Relaxed structures: amorphous SiO2/HfO2 with an oxide layer of 75% Ge and 25% Hg

Each slab has the added oxide between SiO2 below and HfO2 above. Learned potentials melted, quenched and relaxed it. DFT then relaxed only its middle, for up to 12 steps.

A slab (Ge6Hf24Hg2O110Si24), relaxed in r2SCAN:
166
Lattice="10.5 0 0 0 10.5 0 0 0 29" pbc="T T F"
O 1.223 1.496 5.3
O 0.797 4.043 5.293
O 8.543 4.627 5.269
O 10.306 6.548 5.291
O 5.775 4.204 5.529
O 3.434 2.932 5.584
O 0.224 9.252 5.628
Si 10.056 5 5.773
Si 1.808 2.898 5.909
Si 1.114 0.074 6.081
Si 7.151 4.893 6.093
O 6.842 6.506 6.125
O 2.092 7.518 6.121
O 2.669 10.062 6.134
Si 0.482 7.724 6.173
O 4.549 8.046 6.431
Si 4.738 3.371 6.487
Si 3.081 8.616 6.769
Si 5.918 7.465 7.062
O 5.706 2.26 7.257
O 0.391 0.531 7.449
O 10.038 4.964 7.404
O 1.788 3.089 7.546
O 7.397 4.171 7.539
O 6.677 8.809 7.544
O 8.363 1.619 7.634
O 4.088 4.281 7.683
O 0.072 7.45 7.748
Si 7.131 2.637 8.024
Si 9.507 0.617 8.257
O 2.691 8.867 8.334
Si 2.647 4.184 8.419
O 1.87 5.605 8.408
Si 0.286 5.98 8.429
O 5.611 6.534 8.354
O 8.942 9.605 8.361
Si 7.537 9.067 8.889
O 7.34 2.747 9.617
O 7.595 7.561 9.603
Si 6.322 6.494 9.814
O 6.757 10.255 9.764
O 9.765 0.945 9.85
Si 2.938 9.113 9.872
O 3.022 3.921 9.954
O 10.264 5.961 9.958
O 4.186 10.119 9.995
O 6.176 4.914 10.171
O 5.163 2.045 10.332
Si 5.469 0.449 10.518
O 1.629 9.796 10.508
Si 6.214 3.328 10.643
O 3.161 7.777 10.761
O 2.137 1.793 10.964
O 5.635 7.239 11.083
Si 2.278 3.346 11.243
Si 9.38 0.583 11.386
O 0.852 4.056 11.418
Si 10.382 5.353 11.455
Si 1.735 0.413 11.655
O 8.701 9.607 11.711
Si 4.271 7.423 11.876
O 8.413 1.66 12.018
O 8.968 4.881 12.028
O 5.504 0.202 12.137
O 6.381 3.386 12.216
O 0.266 0.58 12.282
O 0.608 6.464 12.472
O 3.156 3.57 12.591
O 3.825 6.081 12.64
O 2.847 0.072 12.773
Hf 8.276 3.312 13.059
O 4.41 8.519 13.057
Si 4.376 10.142 13.146
O 7.877 7.383 13.174
Ge 8.451 9.042 13.345
Si 3.474 4.826 13.521
O 9.872 3.081 14.132
Ge 0.734 6.373 14.202
O 9.943 9.004 14.218
O 7.278 4.707 14.376
O 2.128 5.188 14.508
Ge 8.047 6.266 14.498
O 7.304 9.84 14.457
O 4.599 0.154 14.665
O 4.489 4.489 14.743
Hg 0.476 1.579 14.782
O 7.216 2.075 14.942
O 9.729 5.861 14.882
O 1.424 7.77 15.126
O 2.54 2.379 15.356
Ge 7.613 0.523 15.722
Hf 6.176 3.566 15.728
O 7.065 6.889 15.834
O 1.666 0.056 15.867
Hf 0.06 9.304 16.103
Hf 3.569 0.818 16.151
O 9.227 0.3 16.332
Hf 2.987 4 16.266
Hg 2.804 7.033 16.499
O 4.549 2.688 16.754
O 9.51 7.752 16.769
O 6.644 0.703 17.204
O 7.179 4.153 17.227
O 1.403 4.301 17.293
Ge 7.922 7.4 17.253
O 3.977 5.679 17.492
O 3.731 9.895 17.568
O 7.28 8.814 18.076
O 0.421 9.399 18.276
O 0.141 6.239 18.583
O 7.552 6.374 18.673
O 0.495 2.302 18.762
Ge 7.096 0.695 18.958
Hf 0.531 4.334 19.052
Hf 7.265 4.257 19.184
O 6.838 2.355 19.305
Hf 0.244 0.587 19.435
O 2.557 7.712 19.362
Hf 3.815 9.362 19.397
Hf 3.888 6.058 19.494
O 8.736 0.309 19.622
O 5.085 7.712 19.627
Hf 0.406 7.781 19.582
O 9.119 4.431 19.945
Hf 7.162 8.004 19.879
O 5.859 10.162 19.867
O 2.211 4.919 20.003
O 5.524 4.96 19.989
O 2.099 10.312 20.054
O 9.103 8.192 20.253
O 0.323 1.123 21.638
O 3.83 1.12 21.633
O 7.335 1.12 21.633
O 0.333 6.375 21.647
O 3.839 6.375 21.638
O 7.334 6.373 21.642
O 0.331 3.849 21.836
O 3.834 3.846 21.824
O 7.333 3.845 21.833
O 0.329 9.095 21.839
O 3.83 9.095 21.832
O 7.333 9.092 21.834
Hf 2.084 4.965 22.122
Hf 5.584 4.964 22.121
Hf 9.081 4.965 22.128
Hf 2.08 10.212 22.121
Hf 5.582 10.209 22.115
Hf 9.079 10.212 22.122
Hf 0.33 2.377 23.223
Hf 3.832 2.377 23.215
Hf 7.33 2.372 23.219
Hf 0.331 7.628 23.232
Hf 3.833 7.626 23.225
Hf 7.331 7.625 23.229
O 2.079 1.085 23.589
O 5.582 1.081 23.584
O 9.077 1.082 23.596
O 2.085 3.525 23.644
O 5.579 3.523 23.645
O 2.09 6.333 23.597
O 5.583 6.331 23.598
O 9.081 6.332 23.604
O 5.581 8.774 23.648
O 9.079 3.524 23.652
O 2.081 8.777 23.652
O 9.079 8.776 23.657

A slab (Ge6Hf24Hg2O110Si24), relaxed in r2SCAN:
166
Lattice="10.5 0 0 0 10.5 0 0 0 29" pbc="T T F"
O 5.078 5.465 5.243
O 4.267 8.167 5.189
O 4.216 2.88 5.317
O 3.462 0.288 5.432
O 9.48 2.924 5.629
O 1.594 2.156 5.711
O 6.843 3.628 5.681
O 1.657 8.867 5.828
Si 5.261 3.991 5.942
Si 5.203 6.975 5.868
Si 3.259 9.254 5.939
Si 3.172 1.799 5.988
O 6.788 7.422 5.971
O 10.28 0.239 6.064
O 8.656 5.58 6.152
O 9.494 8.159 6.2
Si 0.085 1.847 6.26
Si 8.335 3.964 6.256
Si 8.275 7.118 6.632
Si 0.212 9.227 6.551
O 4.516 6.729 7.308
O 3.715 9.208 7.51
O 3.427 1.845 7.599
O 4.916 3.97 7.555
O 8.313 3.641 7.837
O 0.013 2.103 7.862
O 0.502 9.185 8.17
O 8.092 7.309 8.252
Si 3.869 7.798 8.307
Si 4.4 2.756 8.528
Si 9.313 2.744 8.73
O 2.362 7.375 8.735
O 5.733 1.923 8.923
Si 0.974 8.027 9.212
O 8.315 1.613 9.427
O 0.002 6.768 9.418
O 4.736 8.155 9.584
O 3.75 3.447 9.838
O 10.204 3.552 9.788
Si 8.01 6.727 9.776
O 1.625 5.018 9.861
O 8.736 5.346 10.005
O 6.467 6.265 10.045
Si 6.84 1.538 10.109
Si 10.402 5.187 10.086
Si 3.017 4.734 10.485
Si 5.211 7.029 10.63
O 1.155 8.862 10.589
O 6.391 0.051 10.681
O 4.01 5.959 10.807
O 8.389 7.844 10.948
O 7 2.475 11.477
O 10.486 5.277 11.764
O 5.665 7.981 11.849
Si 6.101 9.558 11.948
O 2.661 4.169 12.094
Si 1.028 8.821 12.175
O 3.473 1.75 12.389
O 0.524 2.418 12.498
O 5.189 3.894 12.508
Si 8.572 8.304 12.499
Ge 0.822 4.1 12.644
O 1.458 7.362 12.694
O 10.006 9.082 12.693
O 2.065 9.966 12.724
Si 6.729 3.397 12.793
O 7.474 9.48 12.812
O 4.827 10.11 12.782
Si 3.798 3.241 12.911
Si 3.406 0.277 13.041
O 7.791 4.61 13.07
O 8.369 7.103 13.59
Hg 9.742 1.61 13.854
O 3.458 6.597 14.134
O 6.713 2.647 14.229
O 1.075 4.876 14.208
Si 7.679 5.776 14.248
Ge 1.735 6.527 14.181
O 3.575 3.306 14.508
O 6.076 5.822 14.477
O 3.431 0.486 14.685
Ge 4.732 6.498 15.329
O 1.237 1.89 15.415
Ge 2.938 2.024 15.512
O 0.841 7.266 15.472
O 8.912 1.516 15.73
O 8.314 5.429 15.731
O 5.27 8.104 15.683
O 6.195 0.496 15.773
Hf 7.127 2.109 16.068
Hf 4.663 9.891 16.125
O 4.042 5.49 16.561
Hg 0.16 3.053 16.663
O 2.827 8.969 16.723
Ge 1.223 8.244 16.845
O 3.855 1.716 16.949
O 10.417 9.299 17.249
O 7.122 3.523 17.722
Hf 8.308 5.441 17.766
O 7.213 7.245 18.049
O 4.969 9.943 18.045
O 9.961 4.225 18.109
O 1.816 7.173 18.197
O 7.644 10.435 18.216
O 2.275 3.39 18.294
O 9.664 6.862 18.291
Hf 3.299 5.306 18.407
Hf 8.714 8.78 18.386
O 2.383 0.251 18.611
Ge 3.232 1.86 18.757
O 4.401 6.975 18.831
Hf 3.471 8.787 18.875
O 4.91 1.758 19.394
O 4.66 4.39 19.364
O 10.287 1.801 19.627
Hf 6.257 0.061 19.661
Hf 6.337 3.426 19.67
Hf 0.641 3.623 19.837
Hf 6.151 7.202 19.799
Hf 0.785 0.144 19.882
O 7.234 5.318 19.929
Hf 0.515 6.924 19.888
O 10.105 8.954 19.874
O 2.095 5.414 20.128
O 7.493 8.752 20.201
O 4.973 8.937 20.241
O 7.314 1.768 20.299
O 2.256 1.962 20.338
O 2.114 8.79 20.325
O 10.087 5.256 20.376
O 1.036 0.082 21.912
O 6.285 0.079 21.913
O 1.036 3.58 21.914
O 6.283 3.581 21.914
O 1.035 7.081 21.911
O 6.286 7.077 21.911
O 3.563 0.081 22.113
O 8.815 0.078 22.112
O 3.563 3.583 22.112
O 8.813 3.575 22.113
O 3.564 7.081 22.11
O 8.814 7.078 22.11
Hf 2.453 1.832 22.397
Hf 7.702 1.826 22.398
Hf 2.452 5.332 22.397
Hf 7.703 5.327 22.396
Hf 2.453 8.83 22.397
Hf 7.704 8.829 22.397
Hf 5.038 0.079 23.499
Hf 10.291 0.076 23.5
Hf 5.038 3.581 23.5
Hf 10.289 3.575 23.499
Hf 5.041 7.079 23.498
Hf 10.288 7.077 23.498
O 1.087 1.828 23.87
O 3.893 1.833 23.925
O 6.333 1.828 23.869
O 9.145 1.826 23.924
O 1.087 5.331 23.87
O 3.896 5.333 23.924
O 6.337 5.332 23.871
O 9.146 5.327 23.922
O 1.087 8.828 23.87
O 3.895 8.829 23.924
O 6.335 8.832 23.868
O 9.145 8.827 23.924

A slab (Ge6Hf24Hg2O110Si24), relaxed in r2SCAN:
166
Lattice="10.5 0 0 0 10.5 0 0 0 29" pbc="T T F"
O 6.141 0.869 5.158
O 5.346 5.989 5.336
O 4.824 8.987 5.279
O 8.602 1.873 5.445
O 6.362 3.542 5.385
O 3.577 0.885 5.778
Si 7.016 2.098 5.785
Si 4.957 0.007 5.886
O 0.947 1.643 5.919
O 10.083 3.88 5.908
Si 5.143 7.518 5.946
O 1.465 5.712 6.013
O 9.335 6.486 5.969
Si 9.977 2.309 6.254
Si 5.979 4.816 6.315
O 6.708 7.78 6.426
Si 10.425 5.354 6.464
Si 2.174 0.802 6.599
O 1.809 9.721 6.571
Si 7.979 6.825 6.845
O 3.753 7.246 6.809
O 7.331 5.355 7.034
Si 2.366 6.455 7.163
O 6.782 2.084 7.398
O 5.356 10.391 7.484
O 5.014 4.557 7.595
O 1.222 7.476 7.708
O 9.706 1.882 7.8
Si 1.21 9.049 7.918
O 10.347 5.186 8.08
O 2.41 1.189 8.195
O 8.545 7.534 8.164
O 10.334 9.829 8.194
Si 6.513 0.741 8.255
O 2.702 5.34 8.29
O 7.905 10.429 8.273
Si 9.359 0.531 8.635
Si 4.13 4.897 8.911
O 2.162 9.279 9.198
Si 2.425 0.319 9.597
Si 10.092 5 9.677
O 6.201 1.151 9.756
O 4.026 3.554 9.793
O 4.718 6.104 9.835
Si 8.826 7.762 9.762
O 8.987 3.907 10.146
O 9.354 0.987 10.177
O 9.436 6.345 10.24
O 3.848 0.263 10.264
O 7.378 8.179 10.407
O 9.92 8.76 10.387
O 1.357 0.744 10.732
O 0.874 4.693 10.681
Si 5.218 0.701 10.93
O 6.934 5.257 10.895
Si 5.516 5.897 11.241
Si 10.403 1.067 11.389
Si 4.069 3.346 11.4
Si 8.13 4.33 11.484
Hg 0.827 8.004 11.73
O 5.813 9.945 11.741
O 4.893 2.02 11.783
Si 6.682 8.574 11.807
O 2.582 3.147 11.941
O 0.028 2.546 12.029
Si 1.091 3.758 12.008
O 4.693 4.716 12.036
O 7.509 2.961 12.11
O 5.667 7.29 12.088
O 9.969 0.102 12.629
O 8.871 5.133 12.67
O 7.788 8.831 12.97
O 1.05 4.45 13.494
Hg 2.572 7.262 13.539
Ge 8.609 10.221 13.674
Ge 7.162 2.658 13.792
O 7.452 0.957 14.033
O 5.458 2.855 14.123
O 4.035 5.771 14.396
Hf 8.807 5.699 14.632
O 7.186 6.731 14.72
Ge 4.439 4.095 14.794
O 8.156 3.585 14.883
O 2.949 3.2 15.018
Si 1.424 3.816 14.976
O 10.12 7.245 14.959
O 4.135 8.264 15.311
O 9.216 9.889 15.279
O 0.276 2.778 15.415
O 1.593 9.354 15.357
Hf 5.444 6.781 15.607
Ge 0.001 8.749 15.736
O 5.612 4.706 16.01
O 1.355 5.085 15.983
O 9.091 5.042 16.547
Hf 3.204 9.395 16.591
Hf 9.302 2.995 16.72
O 4.584 0.296 16.828
O 7.825 1.669 17.393
O 3.028 6.291 17.633
O 5.447 6.862 17.602
O 10.422 9.044 17.583
Ge 1.668 5.285 17.698
O 10.456 1.526 17.784
O 4.979 2.929 17.907
O 8.287 7.31 17.893
Hf 5.934 1.107 18.036
Hf 5.716 4.894 18.116
O 1.599 8.934 18.084
O 0.302 6.303 18.198
Ge 9.008 5.676 18.313
Hf 9.047 0.203 18.482
O 9.86 3.93 18.503
O 1.977 3.802 18.639
O 7.067 9.878 18.57
O 7.516 4.754 18.705
O 3.428 8.948 18.706
Hf 3.886 7.038 19.356
Hf 0.421 2.553 19.529
Hf 7.493 8.083 19.527
Hf 3.802 2.87 19.636
O 4.336 4.837 19.551
Hf 0.34 7.847 19.579
O 9.271 9.199 19.818
O 5.287 1.429 19.917
O 9.304 1.372 20.038
O 2.188 1.649 20.006
O 9.191 6.615 20.048
O 2.03 6.841 20.114
O 5.8 7.033 20.069
O 0.396 2.726 21.718
O 3.889 2.729 21.716
O 7.397 2.726 21.715
O 0.394 7.975 21.713
O 3.889 7.978 21.713
O 7.397 7.976 21.71
O 0.398 0.199 21.907
O 3.897 0.203 21.907
O 7.398 0.201 21.908
O 0.4 5.448 21.909
O 7.399 5.45 21.902
O 3.897 5.452 21.907
Hf 2.147 1.32 22.2
Hf 5.649 1.318 22.199
Hf 9.149 1.317 22.2
Hf 2.147 6.569 22.199
Hf 5.649 6.567 22.194
Hf 9.15 6.567 22.195
Hf 0.398 3.982 23.302
Hf 3.897 3.985 23.299
Hf 7.399 3.984 23.295
Hf 0.397 9.231 23.297
Hf 3.897 9.234 23.297
Hf 7.398 9.23 23.296
O 2.147 2.693 23.672
O 5.647 2.693 23.667
O 9.148 2.69 23.67
O 2.15 5.135 23.729
O 5.651 5.133 23.722
O 9.147 5.133 23.724
O 2.145 7.942 23.668
O 5.648 7.941 23.662
O 9.147 7.939 23.665
O 2.149 10.384 23.726
O 5.647 10.382 23.725
O 9.148 10.38 23.727

A slab (Ge6Hf24Hg2O110Si24), relaxed in r2SCAN:
166
Lattice="10.5 0 0 0 10.5 0 0 0 29" pbc="T T F"
O 1.266 4.502 5.239
O 0.423 7.21 5.348
O 9.204 5.132 5.416
O 2.024 1.841 5.565
O 6.231 4.824 5.604
O 1.295 9.807 5.632
O 7.524 7.031 5.673
Si 0.225 5.643 5.804
O 9.134 9.117 5.787
O 6.347 9.361 5.754
O 3.734 3.728 5.948
Si 7.704 5.474 6.011
Si 2.143 3.384 6.068
Si 0.193 8.676 6.072
Si 7.675 8.526 6.234
O 3.873 10.435 6.156
Si 2.305 0.413 6.298
Si 4.957 4.532 6.633
Si 5.14 9.681 6.829
O 4.251 5.845 7.271
O 0.579 5.734 7.397
O 1.551 3.405 7.61
O 7.866 5.01 7.559
O 4.654 8.32 7.568
O 0.396 8.59 7.664
O 5.615 3.677 7.849
O 2.048 0.667 7.882
O 7.579 8.41 7.86
O 5.914 10.472 8.031
O 7.849 2.363 8.299
Si 7.139 3.821 8.379
Si 4.088 7.032 8.358
Si 1.022 4.642 8.522
O 2.556 7.418 8.709
Si 7.001 9.549 8.854
Si 1.189 8.236 9.012
O 8.325 10.424 9.144
O 10.36 1.443 9.315
Si 1.325 0.694 9.357
Si 8.697 1.457 9.405
O 10.216 4.626 9.505
O 2.245 4.928 9.564
O 4.924 6.686 9.672
O 1.289 9.619 9.822
O 7.08 4.338 9.899
O 0.241 7.273 9.915
O 6.413 8.976 10.203
O 2.209 1.262 10.615
Si 10.193 5.896 10.574
O 8.072 1.807 10.856
O 4.515 0.102 11.098
O 8.687 6.135 11.069
Si 2.3 5.069 11.196
Si 7.455 5.077 11.275
Si 4.853 6.689 11.297
Si 5.608 9.474 11.529
O 0.808 5.491 11.697
O 3.384 6.147 11.677
Si 3.152 0.618 11.798
O 2.846 3.7 11.809
O 6.145 5.86 11.807
O 4.84 8.133 11.981
O 8.017 3.97 12.291
Si 8.134 2.364 12.383
Hg 0.584 9.307 12.596
O 6.619 10.001 12.625
Hg 8.562 9.449 12.655
O 9.584 1.791 12.839
O 2.569 9.948 12.773
O 3.548 1.663 13.019
Si 3.503 3.306 13.228
O 6.966 1.952 13.443
O 5.044 3.723 13.489
O 2.564 3.924 14.37
O 8.577 5.732 14.363
Ge 10.271 1.809 14.47
Si 6.001 2.808 14.464
O 1.441 1.431 14.569
O 9.699 8.17 14.93
Hf 3.042 0.242 15.018
O 10.002 3.424 14.956
O 7.059 8.478 15.014
O 4.597 9.479 15.033
Ge 8.257 7.216 15.147
O 9.389 0.555 15.309
O 4.889 1.952 15.369
O 6.976 3.624 15.436
O 1.666 9.513 15.663
Hf 8.693 4.395 15.956
Ge 2.601 4.604 15.982
Ge 5.825 9.032 16.128
O 3.948 5.666 16.224
Hf 10.331 9.527 16.207
O 1.047 5.317 16.369
O 7.755 6.403 16.634
O 3.47 0.526 17.017
O 3.012 3.208 17.099
Ge 4.389 1.986 17.229
O 6.491 10.133 17.414
O 8.886 2.8 17.495
O 5.402 7.946 17.465
O 10.12 8.007 17.622
O 6.106 2.318 17.706
O 2.503 7.677 17.88
O 9.458 10.437 17.912
O 9.365 5.271 17.983
Hf 7.825 1.157 18.107
Hf 4.253 6.291 18.131
O 6.138 5.255 18.163
Hf 0.83 6.372 18.155
O 2.519 5.269 18.435
Ge 7.736 6.104 18.412
O 4.206 2.392 19.139
O 7.756 7.68 19.2
O 0.785 2.614 19.319
Hf 9.514 3.595 19.331
Hf 5.93 8.992 19.298
Hf 9.56 8.998 19.347
Hf 2.564 3.531 19.368
Hf 6.006 3.581 19.413
Hf 2.666 8.881 19.442
O 7.781 2.379 19.722
O 4.374 7.633 19.721
O 0.77 7.653 19.845
O 0.871 10.037 19.785
O 4.306 10.144 19.78
O 7.703 10.184 19.797
O 4.373 4.83 19.888
O 7.811 4.947 19.879
O 0.571 5.041 19.851
O 6.039 3.75 21.503
O 2.535 3.758 21.5
O 9.535 3.753 21.5
O 2.53 9.004 21.5
O 6.036 9.001 21.505
O 9.527 9.004 21.503
O 2.535 1.028 21.702
O 6.036 1.025 21.709
O 9.533 1.029 21.704
O 2.533 6.281 21.686
O 6.032 6.275 21.694
O 9.53 6.278 21.69
Hf 0.782 5.163 21.978
Hf 4.281 5.161 21.984
Hf 7.782 5.159 21.984
Hf 0.782 10.414 21.989
Hf 4.283 10.414 21.996
Hf 7.784 10.411 21.997
Hf 2.535 2.5 23.086
Hf 6.037 2.496 23.09
Hf 9.537 2.499 23.088
Hf 2.531 7.744 23.079
Hf 6.033 7.742 23.084
Hf 9.531 7.743 23.082
O 0.786 1.348 23.517
O 4.285 1.348 23.522
O 7.787 1.346 23.525
O 0.784 3.789 23.451
O 4.282 3.788 23.456
O 7.787 3.787 23.458
O 0.783 6.593 23.506
O 4.28 6.593 23.51
O 7.782 6.59 23.51
O 0.778 9.034 23.454
O 4.278 9.032 23.458
O 7.781 9.031 23.463

A slab (Ge6Hf24Hg2O110Si24), relaxed in r2SCAN:
166
Lattice="10.5 0 0 0 10.5 0 0 0 29" pbc="T T F"
O 4.432 2.27 5.099
O 1.666 3.479 5.216
O 6.175 0.134 5.385
O 9.395 3.806 5.444
O 7.003 2.709 5.517
Si 5.783 1.675 5.827
Si 3.135 2.977 5.832
O 8.606 9.774 5.768
O 6.801 7.912 6.041
O 7.207 5.324 6.059
O 0.163 8.031 6.091
Si 0.353 3.848 6.168
Si 7.929 3.869 6.17
Si 7.053 9.508 6.211
O 0.58 0.2 6.325
O 3.737 4.37 6.398
O 2.503 6.864 6.544
Si 10.016 9.482 6.508
O 2.725 1.775 6.838
O 0.433 5.36 6.785
Si 6.63 6.561 6.946
Si 0.928 6.899 6.997
Si 3.577 5.791 7.143
O 5.041 6.431 7.235
Si 1.262 1.297 7.328
O 0.365 2.667 7.314
O 5.627 1.62 7.461
O 8.175 3.65 7.757
O 6.676 9.743 7.784
O 9.646 9.429 8.076
O 7.392 6.573 8.391
Si 6.426 0.661 8.519
O 2.892 5.455 8.575
O 0.65 7.372 8.553
O 1.536 0.612 8.756
O 7.923 1.244 8.781
Si 8.084 2.816 9.089
Si 10.224 8.481 9.24
Si 8.143 6.628 9.821
O 6.765 3.389 9.865
O 5.786 0.56 9.996
O 9.348 2.974 10.049
O 9.325 5.529 10.029
O 8.895 8.029 10.011
Si 3.141 5.565 10.199
Si 1.232 0.179 10.299
O 4.585 6.27 10.306
O 0.641 9.185 10.319
O 3.034 4.016 10.694
O 5.297 8.715 10.772
O 2.649 0.062 11.038
Si 9.657 4.25 11.003
O 7.027 6.613 10.992
O 0.224 1.061 11.2
O 2.221 6.412 11.28
Si 5.481 7.188 11.263
Si 5.72 10.163 11.352
Ge 6.806 3.619 11.579
O 0.593 3.94 11.621
Hg 8.95 0.303 11.69
Si 2.167 3.639 12.026
O 8.427 4.37 12.082
O 7.153 9.943 12.178
O 5.734 4.695 12.307
O 4.701 0.324 12.416
Si 3.109 0.644 12.466
O 6.946 2.143 12.486
O 2.61 2.176 12.519
Si 2.067 6.236 12.948
O 5.469 7.194 12.868
O 2.473 4.677 13.21
O 8.63 7.31 13.258
Hf 7.089 5.967 13.353
O 0.507 6.399 13.35
O 0.237 8.989 13.62
O 2.548 10.387 13.797
O 2.951 7.173 13.886
Si 10.045 7.524 14.014
Ge 6.732 2.584 14.215
Hg 7.364 9.366 14.291
O 7.161 4.269 14.534
Si 1.192 9.867 14.595
O 5.171 1.996 14.66
O 8.015 1.566 14.912
O 0.32 0.643 15.07
O 6.552 6.711 15.075
Hf 4.415 7.053 15.278
O 9.868 7.546 15.607
O 4.745 9.197 15.585
O 4.636 5.158 15.75
Hf 4.278 0.71 15.905
O 1.727 9.134 15.936
O 2.654 1.849 15.969
Ge 0.979 1.728 16.295
O 7.701 8.976 16.261
Ge 7.57 1.673 16.635
O 10.286 2.953 16.586
Hf 6.408 5.135 16.555
O 6.226 0.589 16.656
O 6.986 3.246 16.897
O 3.174 6.984 16.993
O 5.577 7.184 17.289
Ge 1.851 8.015 17.296
Hf 9.046 7.904 17.448
Hf 5.855 9.158 17.438
O 8.147 6.154 17.669
O 4.256 0.157 17.871
O 8.564 1.108 17.93
O 0.523 6.989 17.869
O 0.906 1.086 17.974
O 5.827 4.99 18.55
Hf 10.007 2.689 18.584
O 7.471 8.857 18.655
O 2.102 8.977 18.711
O 0.937 3.974 19.013
O 9.86 9.29 18.974
Hf 4.705 6.628 19.085
O 8.468 3.604 19.299
O 4.824 8.747 19.293
Hf 7.767 5.384 19.54
Hf 1.049 10.367 19.54
Hf 0.967 5.778 19.558
Hf 8.178 10.432 19.586
Ge 4.478 10.483 19.7
O 6.171 0.669 19.933
O 2.827 6.407 19.97
O 2.91 0.775 20.093
O 9.863 1.186 20.107
O 9.608 6.344 20.07
O 6.348 6.715 20.196
O 1.021 5.167 21.726
O 4.52 5.169 21.724
O 8.03 5.168 21.726
O 1.022 10.417 21.725
O 4.524 10.421 21.725
O 8.03 10.417 21.726
O 1.022 2.445 21.921
O 4.518 2.448 21.918
O 8.019 2.445 21.923
O 1.018 7.695 21.925
O 4.518 7.696 21.922
O 8.016 7.694 21.924
Hf 2.769 1.333 22.209
Hf 6.268 1.335 22.21
Hf 9.77 1.332 22.209
Hf 2.767 6.584 22.211
Hf 6.266 6.584 22.212
Hf 9.768 6.582 22.212
Hf 1.021 3.918 23.31
Hf 4.519 3.919 23.309
Hf 8.022 3.919 23.31
Hf 1.019 9.169 23.311
Hf 4.519 9.17 23.31
Hf 8.019 9.168 23.311
O 2.771 2.773 23.735
O 6.267 2.774 23.734
O 9.771 2.772 23.733
O 2.769 5.215 23.683
O 6.27 5.213 23.681
O 9.772 5.213 23.685
O 2.77 8.024 23.736
O 6.265 8.023 23.738
O 9.767 8.022 23.735
O 2.769 10.464 23.681
O 6.271 10.464 23.68
O 9.771 10.462 23.683
